Relaxed point defects in ScNbO4 (P2/c)

Each is one defect in a periodic cell, named by the atoms that it adds and removes. Nearby atoms may have rearranged, and its site needn't be the most stable one. Unless it was free, the lattice is the bulk crystal's, which may come from another functional.

O in place of one Nb atom (Nb15O65Sc16, charge +3, atomic moments summing to 1.7 μB), loosely relaxed in r2SCAN:
96
Lattice="9.6426 -5.6885 -0.0158 -9.6426 -5.6885 0.0158 0.1735 -5.6885 -10.1837" pbc="T T T"
O 1.33 -14.89 -9.877
O -3.28 -14.786 -9.873
O -3.334 -9.129 -9.857
O 1.528 -9.171 -9.849
O 1.294 -6.324 -9.782
O -3.53 -11.999 -9.741
O 5.998 -12.027 -9.644
O 1.353 -12.107 -9.452
Sc 0.043 -16.104 -8.867
Nb -2.263 -13.124 -8.901
Sc -4.676 -10.36 -8.871
Sc 4.976 -10.22 -8.934
Nb -2.307 -7.494 -8.892
Nb 2.53 -7.475 -8.903
Sc 0.09 -10.218 -8.834
O 2.047 -12.948 -8.741
O -5.847 -12.015 -8.073
O -1.029 -11.934 -8.082
O -1.056 -6.319 -8.058
O 3.746 -11.837 -8.025
O -1.181 -14.762 -7.926
O -5.944 -9.128 -7.896
O -1.247 -9.082 -7.903
O 3.612 -9.098 -7.893
O 1.458 -13.369 -7.618
O 6.281 -7.953 -7.353
O -3.373 -7.974 -7.292
O 1.445 -7.934 -7.299
O 1.247 -10.725 -7.156
O 6.061 -10.744 -7.202
O 1.241 -4.996 -7.203
O -3.572 -10.788 -7.147
Nb -6.993 -9.619 -6.427
Nb 7.329 -9.594 -6.38
Sc 4.928 -6.777 -6.366
Sc 0.083 -6.691 -6.359
Sc -0.001 -12.354 -6.327
Nb -2.362 -9.595 -6.335
Nb 2.522 -9.572 -6.32
Sc -4.709 -6.789 -6.342
O 3.784 -10.777 -5.581
O -5.893 -10.822 -5.515
O -1.065 -10.756 -5.545
O -1.048 -5.048 -5.519
O -6.083 -7.96 -5.416
O -1.215 -7.961 -5.376
O 8.38 -7.95 -5.411
O 3.566 -7.948 -5.333
O -8.25 -9.025 -4.899
O 6.234 -9.117 -4.784
O 1.203 -11.965 -4.675
O -3.404 -9.096 -4.75
O 1.491 -9.112 -4.657
O -3.576 -6.32 -4.666
O 6.011 -6.306 -4.636
O 1.204 -6.24 -4.629
Sc 4.988 -10.455 -3.885
Sc -4.773 -10.312 -3.824
Sc 0.033 -10.331 -3.847
Nb -7.225 -7.471 -3.83
Nb -2.299 -7.467 -3.808
Nb 7.271 -7.464 -3.829
Nb 2.429 -7.377 -3.839
Sc 0.102 -4.521 -3.838
O -1.104 -11.984 -3.027
O -5.924 -6.304 -3.023
O -1.06 -6.271 -3.002
O 3.745 -6.31 -2.985
O -6.128 -9.117 -2.858
O -1.224 -9.055 -2.827
O -1.284 -3.423 -2.819
O 3.732 -9.068 -2.731
O 1.333 -2.315 -2.28
O 1.115 -10.863 -2.155
O -3.42 -7.914 -2.234
O 6.293 -7.898 -2.177
O 1.49 -7.986 -2.147
O -3.653 -5.059 -2.075
O 1.194 -5.115 -2.063
O 6.008 -5.015 -2.117
O 3.899 -8.565 -1.46
Nb -2.347 -9.544 -1.265
Sc -4.822 -6.744 -1.284
Sc -0.009 -6.734 -1.345
Sc 4.975 -6.581 -1.318
Nb 2.453 -3.914 -1.278
Sc -0.045 -1.116 -1.304
Nb -2.364 -3.929 -1.243
Nb 2.134 -9.713 -1.115
O -1.189 -10.806 -0.467
O 3.682 -5.106 -0.452
O -6.014 -5.052 -0.41
O -1.064 -5.085 -0.424
O -1.312 -7.92 -0.304
O 3.487 -2.279 -0.296
O -1.328 -2.302 -0.237

O in place of one Nb atom (Nb15O65Sc16, charge -1, atomic moments summing to 1.7 μB), loosely relaxed in r2SCAN:
96
Lattice="9.6426 -5.6885 -0.0158 -9.6426 -5.6885 0.0158 0.1735 -5.6885 -10.1837" pbc="T T T"
O 1.366 -14.822 -9.954
O -3.312 -14.772 -9.888
O -3.237 -9.156 -9.852
O 1.511 -9.1 -9.882
O -3.499 -11.987 -9.712
O 6.073 -12.005 -9.673
O 1.296 -6.31 -9.723
O 1.645 -11.867 -9.597
Sc 4.971 -10.243 -9.001
Sc 0.17 -16.002 -8.885
Nb -2.25 -13.156 -8.899
O 2.541 -12.609 -8.898
Sc -4.685 -10.291 -8.935
Nb -2.243 -7.467 -8.926
Nb 2.575 -7.445 -8.926
Sc 0.158 -10.227 -8.841
O 3.461 -11.874 -8.231
O -5.81 -11.988 -8.071
O -0.939 -12.002 -8.138
O -1.009 -6.314 -8.081
O -1.269 -14.846 -7.968
O 3.614 -9.107 -7.979
O -1.205 -9.087 -7.919
O -5.926 -9.126 -7.84
O 1.445 -7.973 -7.378
O -3.361 -7.93 -7.319
O 6.283 -7.94 -7.334
O 5.975 -10.756 -7.223
O -3.547 -10.746 -7.184
O 1.216 -10.745 -7.153
O 1.302 -5.145 -7.199
O 1.296 -13.808 -6.989
Nb -7.039 -9.636 -6.441
Nb 2.521 -9.587 -6.387
Nb 7.289 -9.633 -6.385
Sc -4.773 -6.793 -6.4
Sc 0.13 -6.752 -6.364
Sc 4.938 -6.71 -6.365
Sc 0.032 -12.345 -6.319
Nb -2.332 -9.568 -6.329
O 3.755 -10.805 -5.609
O -5.842 -10.8 -5.482
O -1.066 -10.72 -5.516
O 3.569 -7.955 -5.471
O -1.062 -5.078 -5.549
O -6.055 -7.974 -5.377
O 8.348 -7.958 -5.447
O -1.275 -7.918 -5.398
O 1.387 -9.106 -4.851
O 6.224 -9.159 -4.787
O -8.211 -9.142 -4.764
O -3.41 -9.128 -4.744
O -3.634 -6.352 -4.694
O 1.209 -12 -4.629
O 1.214 -6.355 -4.63
O 6.047 -6.334 -4.63
Sc -4.765 -10.361 -3.79
Sc 4.845 -10.375 -3.831
Sc 0.132 -10.314 -3.764
Nb -7.181 -7.487 -3.816
Nb -2.356 -7.451 -3.808
Nb 2.522 -7.533 -3.82
Nb 7.306 -7.501 -3.821
Sc 0.097 -4.709 -3.833
O -1.077 -12.014 -3.02
O 3.44 -9.206 -3.017
O -5.878 -6.368 -3.005
O 3.761 -6.353 -3.009
O -6.131 -9.15 -2.858
O -1.301 -9.12 -2.877
O -1.066 -6.347 -2.942
O -1.266 -3.479 -2.877
O 1.357 -7.953 -2.267
O 6.245 -7.976 -2.222
O -3.446 -7.933 -2.228
O 1.382 -2.277 -2.23
O 1.182 -10.757 -2.105
O -3.622 -5.071 -2.088
O 1.184 -5.111 -2.058
O 6.023 -5.067 -2.095
Nb -2.368 -9.585 -1.292
Sc 4.856 -6.76 -1.258
Nb -2.327 -3.939 -1.27
Nb 2.425 -3.907 -1.279
Sc 0.068 -0.972 -1.297
Sc 0.086 -6.792 -1.232
Sc -4.806 -6.719 -1.247
Nb 2.45 -9.484 -1.124
O 3.633 -8.099 -0.55
O 3.728 -5.057 -0.507
O -1.154 -10.753 -0.435
O -5.977 -5.143 -0.418
O -1.021 -5.068 -0.424
O -1.339 -7.919 -0.32
O 3.51 -2.283 -0.308
O -1.318 -2.238 -0.327

O in place of one Nb atom (Nb15O65Sc16, charge -3), loosely relaxed in r2SCAN:
96
Lattice="9.6426 -5.6885 -0.0158 -9.6426 -5.6885 0.0158 0.1735 -5.6885 -10.1837" pbc="T T T"
O 1.374 -14.802 -9.993
O -3.319 -14.787 -9.891
O 1.492 -9.053 -9.862
O -3.232 -9.161 -9.85
O -3.515 -11.996 -9.722
O 6.1 -12.009 -9.686
O 1.576 -11.745 -9.656
O 1.293 -6.27 -9.721
Sc 4.946 -10.284 -8.964
Sc 0.182 -15.962 -8.886
Nb -2.282 -13.167 -8.896
O 2.602 -12.529 -8.937
Sc -4.694 -10.283 -8.935
Sc 0.182 -10.279 -8.856
Nb -2.238 -7.48 -8.915
Nb 2.564 -7.42 -8.916
O -5.805 -11.969 -8.096
O -0.982 -12.004 -8.139
O 3.532 -11.723 -8.139
O -1.002 -6.304 -8.099
O -1.278 -14.844 -7.961
O 3.631 -9.053 -7.97
O -1.199 -9.094 -7.922
O -5.905 -9.135 -7.848
O 1.449 -7.974 -7.374
O -3.359 -7.917 -7.316
O 6.271 -7.926 -7.313
O 5.989 -10.751 -7.204
O -3.541 -10.736 -7.198
O 1.293 -5.154 -7.203
O 1.186 -10.741 -7.133
O 1.262 -13.832 -7.037
Nb -7.15 -9.478 -6.493
Sc -4.834 -6.782 -6.453
Sc 0.082 -12.419 -6.381
Nb 2.54 -9.624 -6.419
Nb 7.285 -9.619 -6.367
Sc 0.139 -6.744 -6.384
Sc 4.884 -6.637 -6.359
Nb -2.318 -9.58 -6.328
O 3.769 -10.79 -5.571
O -1.062 -5.078 -5.551
O -5.867 -10.765 -5.506
O -1.075 -10.75 -5.525
O 3.568 -7.959 -5.487
O -6.064 -7.955 -5.361
O 8.35 -7.967 -5.437
O -1.262 -7.924 -5.408
O 1.401 -9.139 -4.873
O 6.224 -9.171 -4.762
O -3.398 -9.141 -4.742
O -3.631 -6.371 -4.699
O 1.197 -12.052 -4.634
O 1.194 -6.396 -4.636
O 6.033 -6.333 -4.631
O 1.518 -3.541 -4.599
Sc 4.846 -10.421 -3.819
Sc -4.829 -10.341 -3.839
Sc 0.137 -10.342 -3.797
Nb -7.221 -7.55 -3.785
Nb -2.336 -7.453 -3.81
Nb 2.527 -7.548 -3.845
Nb 7.295 -7.493 -3.829
Sc 0.11 -4.737 -3.819
O 3.423 -9.239 -3.058
O -1.081 -12.023 -3.014
O -5.883 -6.399 -2.998
O 3.755 -6.366 -3.016
O -1.297 -9.143 -2.893
O -1.055 -6.373 -2.923
O -1.27 -3.485 -2.881
O -6.096 -9.142 -2.762
O 1.368 -7.956 -2.276
O 6.247 -7.967 -2.224
O -3.426 -7.926 -2.222
O 1.382 -2.271 -2.162
O 1.179 -10.767 -2.128
O -3.627 -5.077 -2.073
O 1.191 -5.109 -2.071
O 6.022 -5.061 -2.119
Nb -2.379 -9.58 -1.301
Sc -4.828 -6.75 -1.252
Sc 4.867 -6.733 -1.262
Nb -2.325 -3.934 -1.274
Sc 0.066 -0.951 -1.286
Nb 2.416 -3.936 -1.226
Nb 2.469 -9.488 -1.15
Sc 0.174 -6.795 -1.137
O 3.7 -8.162 -0.635
O 3.755 -5.06 -0.501
O -1.148 -10.734 -0.436
O -5.99 -5.166 -0.428
O -1.028 -5.067 -0.437
O -1.333 -7.919 -0.311
O 3.502 -2.288 -0.276
O -1.32 -2.237 -0.333

O in place of one Nb atom (Nb15O65Sc16, charge -5), loosely relaxed in r2SCAN:
96
Lattice="9.6426 -5.6885 -0.0158 -9.6426 -5.6885 0.0158 0.1735 -5.6885 -10.1837" pbc="T T T"
O 1.37 -14.902 -9.971
O 1.749 -11.707 -10.006
O 6.296 -9.151 -9.862
O 1.479 -9.036 -9.85
O -3.243 -9.154 -9.84
O 6.07 -12.061 -9.693
O -3.572 -12.015 -9.689
O 1.269 -6.285 -9.714
O 0.659 -12.391 -9.287
Sc 0.16 -16.003 -8.871
Nb -2.305 -13.172 -8.893
Sc 0.227 -10.442 -8.942
Sc 4.915 -10.421 -8.887
Sc -4.707 -10.275 -8.939
Nb -2.244 -7.502 -8.895
Nb 2.556 -7.416 -8.911
O -5.825 -11.927 -8.102
O -0.977 -6.332 -8.1
O -1.22 -14.789 -7.958
O -1.236 -11.924 -7.971
O -1.187 -9.122 -7.968
O 3.74 -8.966 -8.036
O -5.891 -9.113 -7.851
O 3.66 -11.448 -7.687
O 1.537 -8.003 -7.342
O -3.329 -7.903 -7.286
O 6.264 -7.947 -7.286
O 6.149 -10.769 -7.186
O -3.583 -10.705 -7.182
O 1.301 -5.143 -7.2
O 1.169 -10.716 -7.146
O 1.331 -13.772 -7.003
Nb 2.732 -9.797 -6.565
Nb -7.138 -9.456 -6.497
Sc 0.097 -12.38 -6.411
Nb -2.281 -9.6 -6.365
Nb 7.341 -9.581 -6.356
Sc 0.18 -6.785 -6.395
Sc -4.804 -6.691 -6.366
Sc 4.88 -6.643 -6.383
O -1.004 -5.072 -5.592
O -5.878 -10.773 -5.518
O -1.054 -10.729 -5.483
O 3.635 -8.024 -5.524
O -1.221 -7.947 -5.414
O 8.393 -7.927 -5.421
O 3.826 -10.771 -5.345
O -6.023 -7.975 -5.323
O 1.531 -9.238 -4.896
O -3.377 -9.157 -4.761
O 6.281 -9.167 -4.743
O 1.21 -6.431 -4.656
O 6.038 -6.328 -4.654
O 1.2 -12.062 -4.633
O -3.565 -6.341 -4.62
O 1.53 -3.54 -4.607
Sc -4.841 -10.337 -3.855
Nb 2.535 -7.64 -3.922
Sc 0.117 -4.737 -3.858
Sc 0.196 -10.299 -3.801
Nb -7.2 -7.539 -3.783
Nb -2.316 -7.504 -3.803
Nb 7.311 -7.463 -3.839
Sc 4.918 -10.378 -3.727
O 3.742 -6.398 -3.065
O -1.079 -12.006 -3.003
O 3.512 -9.193 -2.974
O -5.874 -6.398 -2.968
O -1.053 -6.376 -2.968
O -1.297 -9.168 -2.862
O -1.268 -3.468 -2.904
O -6.104 -9.148 -2.756
O 1.362 -8.002 -2.318
O 6.217 -7.952 -2.247
O -3.456 -7.949 -2.229
O 1.193 -5.063 -2.163
O 1.372 -2.266 -2.171
O 1.204 -10.772 -2.121
O 5.986 -5.065 -2.128
O -3.607 -5.087 -2.001
Nb -2.42 -9.584 -1.264
Sc 4.812 -6.725 -1.297
Nb -2.324 -3.876 -1.282
Sc 0.076 -0.93 -1.297
Sc -4.833 -6.754 -1.24
Sc 0.159 -6.767 -1.156
Nb 2.382 -3.937 -1.218
Nb 2.468 -9.436 -1.131
O 3.628 -8.074 -0.516
O -1.067 -5.04 -0.503
O 3.748 -5.04 -0.493
O -1.17 -10.743 -0.426
O -1.449 -7.911 -0.356
O -5.975 -5.125 -0.447
O -1.338 -2.207 -0.354
O 3.453 -2.245 -0.315

O in place of one Nb atom (Nb15O65Sc16, charge +2, atomic moments summing to 0.8 μB), loosely relaxed in r2SCAN:
96
Lattice="9.6426 -5.6885 -0.0158 -9.6426 -5.6885 0.0158 0.1735 -5.6885 -10.1837" pbc="T T T"
O 1.395 -14.903 -9.901
O -3.274 -14.804 -9.864
O 1.527 -9.183 -9.853
O -3.307 -9.152 -9.832
O 1.269 -6.356 -9.751
O -3.525 -12.023 -9.741
O 5.996 -12.043 -9.663
O 1.345 -12.116 -9.451
Sc 4.971 -10.248 -8.95
Sc 0.076 -16.083 -8.887
Nb -2.252 -13.137 -8.902
Sc -4.684 -10.388 -8.898
Nb -2.301 -7.487 -8.896
Nb 2.546 -7.48 -8.909
Sc 0.086 -10.215 -8.837
O 2.031 -12.969 -8.748
O -1.03 -11.932 -8.082
O -1.051 -6.307 -8.071
O -5.839 -12.039 -8.045
O 3.768 -11.864 -8.027
O -1.175 -14.767 -7.927
O -5.947 -9.148 -7.918
O -1.239 -9.07 -7.897
O 3.614 -9.118 -7.911
O 1.45 -13.372 -7.61
O -3.369 -7.951 -7.286
O 1.451 -7.937 -7.31
O 6.289 -7.947 -7.346
O -3.569 -10.777 -7.153
O 1.247 -10.725 -7.166
O 6.064 -10.736 -7.207
O 1.247 -4.986 -7.203
Nb -6.982 -9.61 -6.432
Nb 7.328 -9.586 -6.377
Sc 0.093 -6.688 -6.364
Sc -0.005 -12.324 -6.321
Nb -2.368 -9.581 -6.335
Nb 2.527 -9.567 -6.326
Sc -4.694 -6.761 -6.316
Sc 4.933 -6.778 -6.348
O 3.787 -10.765 -5.568
O -5.872 -10.804 -5.525
O -1.06 -10.726 -5.533
O -1.049 -5.043 -5.527
O -6.091 -7.944 -5.433
O -1.236 -7.93 -5.381
O 8.385 -7.94 -5.416
O 3.564 -7.955 -5.345
O -8.242 -9.031 -4.888
O -3.421 -9.08 -4.756
O 6.233 -9.111 -4.782
O 1.205 -11.963 -4.675
O 1.471 -9.112 -4.694
O -3.589 -6.285 -4.631
O 6.029 -6.298 -4.63
O 1.198 -6.249 -4.636
Sc 4.939 -10.387 -3.837
Sc -4.771 -10.318 -3.814
Sc 0.055 -10.313 -3.817
Nb -7.226 -7.471 -3.83
Nb -2.319 -7.452 -3.808
Nb 7.285 -7.464 -3.82
Nb 2.423 -7.397 -3.812
Sc 0.105 -4.542 -3.845
O -1.089 -11.98 -3.024
O -5.921 -6.31 -3.028
O -1.073 -6.269 -2.998
O 3.734 -6.276 -3.02
O -6.127 -9.115 -2.86
O -1.252 -9.065 -2.84
O -1.28 -3.43 -2.829
O 3.661 -9.016 -2.74
O 1.342 -2.307 -2.272
O 1.158 -10.85 -2.158
O 1.414 -7.978 -2.198
O -3.425 -7.919 -2.225
O 6.298 -7.901 -2.184
O -3.662 -5.052 -2.059
O 1.182 -5.113 -2.065
O 5.999 -5.029 -2.107
O 3.865 -8.462 -1.395
Sc -0.008 -6.75 -1.351
Nb -2.363 -9.559 -1.275
Sc -4.838 -6.751 -1.278
Sc 4.916 -6.634 -1.324
Nb 2.45 -3.923 -1.283
Sc -0.024 -1.091 -1.299
Nb -2.366 -3.926 -1.243
Nb 2.258 -9.732 -1.12
O -1.172 -10.794 -0.473
O 3.665 -5.129 -0.456
O -6.043 -5.187 -0.376
O -1.065 -5.082 -0.424
O -1.305 -7.932 -0.3
O 3.501 -2.324 -0.29
O -1.328 -2.288 -0.249

O in place of one Nb atom (Nb15O65Sc16, charge -2, atomic moments summing to 0.9 μB), loosely relaxed in r2SCAN:
96
Lattice="9.6426 -5.6885 -0.0158 -9.6426 -5.6885 0.0158 0.1735 -5.6885 -10.1837" pbc="T T T"
O 1.376 -14.818 -9.968
O -3.32 -14.78 -9.887
O -3.234 -9.154 -9.853
O 1.517 -9.11 -9.857
O -3.506 -11.991 -9.728
O 6.078 -12.004 -9.678
O 1.288 -6.302 -9.713
O 1.653 -11.871 -9.609
Sc 4.971 -10.247 -8.984
Sc 0.175 -15.976 -8.877
Nb -2.278 -13.156 -8.89
O 2.563 -12.617 -8.913
Sc -4.69 -10.289 -8.938
Nb -2.237 -7.468 -8.925
Nb 2.562 -7.446 -8.915
Sc 0.158 -10.247 -8.845
O -0.95 -12.005 -8.152
O 3.474 -11.875 -8.225
O -5.804 -11.993 -8.101
O -1.009 -6.304 -8.087
O -1.283 -14.842 -7.961
O 3.608 -9.112 -7.975
O -5.897 -9.133 -7.85
O -1.197 -9.092 -7.927
O 1.442 -7.973 -7.365
O -3.345 -7.923 -7.319
O 6.266 -7.927 -7.32
O 5.974 -10.757 -7.215
O -3.531 -10.743 -7.202
O 1.216 -10.749 -7.157
O 1.288 -5.14 -7.196
O 1.307 -13.788 -7.078
Nb -7.147 -9.477 -6.493
Sc 0.09 -12.429 -6.377
Nb 2.521 -9.596 -6.387
Nb 7.281 -9.626 -6.371
Sc -4.77 -6.805 -6.401
Sc 0.136 -6.732 -6.371
Sc 4.889 -6.642 -6.36
Nb -2.31 -9.585 -6.33
O 3.762 -10.806 -5.616
O -5.869 -10.759 -5.515
O -1.058 -10.742 -5.533
O 3.564 -7.95 -5.479
O -1.064 -5.068 -5.542
O -6.055 -7.951 -5.364
O 8.349 -7.967 -5.441
O -1.263 -7.922 -5.406
O 6.22 -9.165 -4.771
O -3.398 -9.131 -4.75
O 1.39 -9.125 -4.849
O -3.626 -6.359 -4.697
O 1.201 -12.036 -4.637
O 1.191 -6.384 -4.621
O 6.036 -6.329 -4.631
O 1.515 -3.522 -4.61
Sc 4.837 -10.4 -3.829
Sc -4.822 -10.342 -3.847
Sc 0.133 -10.342 -3.784
Nb -7.213 -7.531 -3.796
Nb -2.343 -7.46 -3.814
Nb 2.523 -7.53 -3.835
Nb 7.298 -7.495 -3.831
Sc 0.116 -4.713 -3.816
O -1.083 -12.018 -3.015
O 3.438 -9.21 -3.035
O -5.879 -6.385 -3.01
O 3.752 -6.348 -3.008
O -1.294 -9.132 -2.882
O -1.063 -6.36 -2.931
O -1.268 -3.478 -2.876
O -6.079 -9.125 -2.782
O 1.364 -7.951 -2.269
O 6.247 -7.967 -2.221
O -3.426 -7.922 -2.225
O 1.389 -2.261 -2.168
O 1.179 -10.758 -2.114
O -3.627 -5.068 -2.087
O 6.011 -5.054 -2.113
O 1.191 -5.116 -2.029
Nb -2.38 -9.585 -1.3
Sc -4.826 -6.732 -1.259
Sc 4.864 -6.741 -1.267
Nb -2.327 -3.938 -1.275
Nb 2.434 -3.907 -1.259
Sc 0.064 -0.952 -1.286
Sc 0.085 -6.805 -1.223
Nb 2.457 -9.476 -1.138
O 3.642 -8.097 -0.567
O 3.738 -5.06 -0.488
O -1.159 -10.743 -0.429
O -5.978 -5.139 -0.434
O -1.02 -5.068 -0.43
O -1.345 -7.922 -0.312
O 3.51 -2.284 -0.282
O -1.314 -2.238 -0.327

O in place of one Nb atom (Nb15O65Sc16, charge -4, atomic moments summing to 0.9 μB), loosely relaxed in r2SCAN:
96
Lattice="9.6426 -5.6885 -0.0158 -9.6426 -5.6885 0.0158 0.1735 -5.6885 -10.1837" pbc="T T T"
O 2.03 -12.215 -10.11
O 1.348 -14.882 -9.99
O 6.296 -9.133 -9.863
O 1.565 -9.227 -9.803
O -3.23 -9.145 -9.827
O -3.558 -12.005 -9.68
O 6.057 -12.045 -9.695
O 1.248 -6.338 -9.719
O 0.9 -12.245 -9.395
Sc 0.161 -16.009 -8.874
Nb -2.298 -13.172 -8.893
Sc 4.916 -10.395 -8.893
Sc -4.712 -10.249 -8.943
Nb -2.27 -7.471 -8.882
Nb 2.563 -7.426 -8.909
Sc 0.085 -10.254 -8.844
O -5.84 -11.922 -8.117
O -1.112 -11.938 -8.064
O -0.996 -6.316 -8.081
O -1.231 -14.805 -7.96
O 3.76 -8.939 -8.013
O -5.911 -9.092 -7.864
O -1.222 -9.069 -7.898
O 3.626 -11.437 -7.725
O 1.506 -8.012 -7.365
O -3.357 -7.884 -7.281
O 6.299 -7.911 -7.276
O -3.574 -10.698 -7.192
O 1.131 -10.693 -7.152
O 6.13 -10.739 -7.181
O 1.295 -5.137 -7.203
O 1.299 -13.765 -7.075
Nb 2.711 -9.793 -6.579
Nb -7.157 -9.433 -6.507
Sc 0.094 -12.373 -6.397
Sc 0.169 -6.772 -6.382
Sc -4.83 -6.668 -6.393
Sc 4.872 -6.643 -6.4
Nb -2.337 -9.577 -6.299
Nb 7.357 -9.584 -6.348
O -0.995 -5.058 -5.554
O -5.883 -10.762 -5.54
O -1.078 -10.717 -5.49
O 3.621 -8.016 -5.534
O 3.808 -10.759 -5.359
O -6.066 -7.933 -5.358
O -1.245 -7.929 -5.384
O 8.391 -7.922 -5.417
O 1.521 -9.231 -4.912
O 6.285 -9.165 -4.736
O -3.415 -9.141 -4.724
O 6.027 -6.335 -4.664
O 1.193 -12.042 -4.636
O 1.2 -6.422 -4.634
O -3.583 -6.336 -4.628
O 1.521 -3.522 -4.607
Sc -4.859 -10.382 -3.862
Nb 2.524 -7.648 -3.934
Sc 0.189 -10.271 -3.794
Nb -7.201 -7.512 -3.792
Nb -2.339 -7.476 -3.786
Nb 7.303 -7.463 -3.835
Sc 0.139 -4.728 -3.817
Sc 4.92 -10.371 -3.736
O -1.084 -11.997 -3.015
O 3.503 -9.195 -2.976
O -5.87 -6.396 -2.967
O 3.722 -6.406 -3.05
O -1.312 -9.154 -2.854
O -1.06 -6.359 -2.943
O -1.252 -3.461 -2.878
O -6.082 -9.133 -2.805
O 1.325 -8.059 -2.361
O -3.447 -7.931 -2.2
O 6.238 -7.949 -2.228
O 1.38 -2.271 -2.164
O 1.207 -10.795 -2.126
O 5.988 -5.075 -2.13
O -3.608 -5.075 -2.001
O 1.183 -5.1 -2.046
Nb -2.432 -9.596 -1.269
Sc 4.812 -6.749 -1.296
Nb -2.305 -3.889 -1.268
Nb 2.439 -3.908 -1.269
Sc 0.053 -0.945 -1.304
Sc 0.119 -6.849 -1.217
Sc -4.824 -6.737 -1.232
Nb 2.455 -9.467 -1.143
O 3.642 -8.113 -0.509
O -1.067 -5.056 -0.454
O 3.778 -5.023 -0.519
O -1.182 -10.755 -0.426
O -5.985 -5.132 -0.436
O -1.408 -7.924 -0.332
O -1.301 -2.241 -0.297
O 3.445 -2.243 -0.327

Sc in place of one O atom (Nb16O63Sc17, charge +1, atomic moments summing to 1.8 μB), loosely relaxed in r2SCAN:
96
Lattice="9.6426 -5.6885 -0.0158 -9.6426 -5.6885 0.0158 0.1735 -5.6885 -10.1837" pbc="T T T"
O 1.497 -9.233 -9.933
O -3.273 -9.066 -9.94
O -3.318 -14.815 -9.839
O 6.137 -12.005 -9.775
O 1.241 -12.068 -9.749
O -3.449 -11.967 -9.706
O 1.207 -6.336 -9.676
Sc -7.052 -10.72 -8.975
Sc -0.188 -16.056 -8.933
Nb -2.244 -13.178 -8.871
Nb 2.548 -13.15 -8.942
Sc 0.135 -10.382 -8.921
Sc 4.982 -10.401 -8.908
Nb 2.563 -7.76 -8.918
Nb -2.275 -7.498 -8.949
Sc -4.366 -10.276 -8.836
O 3.903 -12.078 -8.097
O -5.752 -12.036 -8.135
O -0.994 -12.006 -8.065
O -1.055 -6.305 -8.063
O -6.033 -9.205 -7.969
O -1.204 -9.138 -7.963
O -1.234 -14.769 -7.88
O 3.634 -9.227 -7.915
O -3.393 -8.019 -7.386
O 1.479 -13.623 -7.322
O 1.439 -7.99 -7.295
O 6.266 -7.959 -7.328
O 1.283 -4.95 -7.313
O 1.265 -10.784 -7.196
O 6.094 -10.776 -7.173
O -3.478 -10.79 -7.092
Sc -4.679 -6.746 -6.355
Sc 0.125 -6.715 -6.379
Sc 4.919 -6.725 -6.408
Sc 0.122 -12.418 -6.34
Nb -2.228 -9.562 -6.327
Nb 2.501 -9.642 -6.317
Nb 7.292 -9.58 -6.311
Nb -7.162 -9.48 -6.22
O -5.891 -10.729 -5.581
O -1.025 -5.044 -5.569
O 3.784 -10.783 -5.527
O -1.001 -10.733 -5.512
O 3.55 -7.932 -5.47
O -6.093 -7.918 -5.389
O -1.246 -7.904 -5.416
O 8.369 -7.911 -5.43
O -3.402 -9.071 -4.781
O 6.23 -9.09 -4.752
O -8.288 -9.057 -4.725
O 1.44 -9.129 -4.746
O 1.244 -6.26 -4.707
O 1.232 -11.963 -4.613
O -3.602 -6.278 -4.62
O 6.015 -6.286 -4.649
Sc -4.756 -10.316 -3.864
Nb 2.52 -7.432 -3.875
Sc 0.07 -10.3 -3.76
Sc 4.877 -10.31 -3.799
Nb -2.371 -7.455 -3.802
Nb 7.303 -7.407 -3.841
Sc 0.052 -4.683 -3.825
Nb -7.164 -7.405 -3.739
O -1.067 -11.968 -3.008
O -1.101 -6.285 -3.016
O 3.72 -6.235 -3.032
O -6.127 -9.109 -2.918
O 3.635 -8.98 -2.911
O -5.922 -6.244 -2.929
O -1.258 -3.402 -2.901
O -1.319 -9.082 -2.85
O 1.333 -7.902 -2.338
O -3.454 -7.881 -2.186
O 6.259 -7.898 -2.238
O 1.403 -2.23 -2.208
O 1.173 -5.088 -2.117
O -3.633 -5.034 -2.079
O 5.953 -5.034 -2.132
O 1.129 -10.704 -2.013
Nb 2.381 -9.418 -1.352
Nb -2.468 -9.551 -1.289
Sc -0.007 -6.76 -1.291
Sc 4.84 -6.73 -1.331
Nb -2.322 -3.886 -1.339
Nb 2.463 -3.943 -1.341
Sc 0.028 -1.021 -1.26
Sc -4.82 -6.633 -1.189
O -1.228 -10.79 -0.51
O -1.133 -5.087 -0.474
O 3.699 -5.077 -0.465
O 3.428 -7.86 -0.373
O 3.499 -2.286 -0.37
O -5.876 -4.96 -0.334
O -1.292 -2.272 -0.308
O -1.288 -8.016 -0.248
